Relaxed structures from a DFT study of the gas-phase reaction Si(CH3)3(N(CH3)2) + Si(NH2)(OSiH3)3 → Si(CH3)3(NH2) + Si(OSiH3)3(N(CH3)2); second reactant: a molecular model of an amino group on oxide, surface modeled: silicon oxynitride

They can include metastable forms and fragments. Learned potentials proposed many of the starting structures.

The reactants' complex (5 C, 26 H, 2 N, 3 O and 5 Si atoms, singlet), relaxed in ωB97X-D3(BJ):
41
pbc="F F F"
C 3.005 -0.493 0.302
H 3.585 0.242 -0.276
H 2.836 -1.37 -0.347
H 3.629 -0.823 1.157
N 1.733 0.077 0.724
C 0.933 -0.882 1.471
H 1.417 -1.204 2.415
H -0.049 -0.458 1.718
H 0.758 -1.788 0.865
Si 1.714 1.756 1.213
C -0.043 2.241 1.616
H -0.089 3.327 1.796
H -0.721 2.003 0.783
H -0.419 1.742 2.523
C 2.812 2.041 2.705
H 3.858 1.768 2.492
H 2.798 3.1 3.013
H 2.475 1.438 3.565
C 2.339 2.786 -0.219
H 1.733 2.612 -1.122
H 2.266 3.856 0.034
H 3.392 2.579 -0.464
N 0.017 -0.161 -1.788
H 0.674 0.045 -1.038
H 0.232 0.298 -2.658
Si -1.564 -0.633 -1.445
O -2.423 -0.517 -2.825
Si -3.782 -1.238 -3.393
H -4.943 -0.912 -2.524
H -4.031 -0.737 -4.766
H -3.608 -2.714 -3.427
O -1.642 -2.18 -0.899
Si -0.863 -3.53 -1.423
H -0.691 -3.497 -2.898
H 0.472 -3.639 -0.781
H -1.683 -4.707 -1.044
O -2.271 0.248 -0.268
Si -3.242 -0.1 1.008
H -2.468 -0.771 2.085
H -4.361 -0.984 0.592
H -3.784 1.179 1.528
